Relaxed surfaces of CsS6Sc4 (P2/m)

Miller indices refer to the conventional cell with roughly a = 6.4 Å, b = 3.8 Å, c = 11.4 Å, beta = 89.6°. A slab's termination, or an adsorbate's site, needn't be the most stable one. Unless it was free, the lattice is the bulk crystal's, which may come from another functional.

A (001) slab (2 Cs, 12 S and 8 Sc atoms), relaxed in r2SCAN:
22
Lattice="7.4218 0 0 3.6336 6.4715 0 0 0 27.7697" pbc="T T F"
Cs 0.026 0.015 8.503
S 7.407 4.336 10.93
S 1.886 1.104 10.953
S 5.581 1.103 10.952
S 3.694 4.327 10.952
Sc 3.731 2.184 12.274
Sc 7.437 2.203 12.259
Sc 5.563 5.406 12.259
Sc 9.24 5.409 12.267
S 0.044 0.026 13.882
S 3.753 0.027 13.885
S 1.861 3.259 13.885
S 5.571 3.261 13.887
Sc 1.884 1.103 15.496
Sc 5.599 1.083 15.511
Sc 7.43 4.349 15.502
Sc 3.686 4.352 15.511
S 3.729 2.183 16.816
S 7.455 2.184 16.818
S 5.554 5.431 16.818
S 9.263 5.422 16.839
Cs 5.589 3.272 19.266

A (001) slab with Cs beyond the crystal's formula (2 Cs, 6 S and 4 Sc atoms), relaxed in r2SCAN:
12
Lattice="3.7494 0 0 0 6.4051 0 0 0 27.7697" pbc="T T F"
Cs 0 6.385 8.505
S 0 2.187 10.929
S 1.875 5.367 10.955
Sc 1.875 1.136 12.293
Sc 0 4.298 12.329
S 0 0.05 13.885
S 1.875 3.253 13.885
Sc 0 2.208 15.441
Sc 1.875 5.37 15.477
S 1.875 1.139 16.814
S 0 4.319 16.841
Cs 0 0.121 19.264
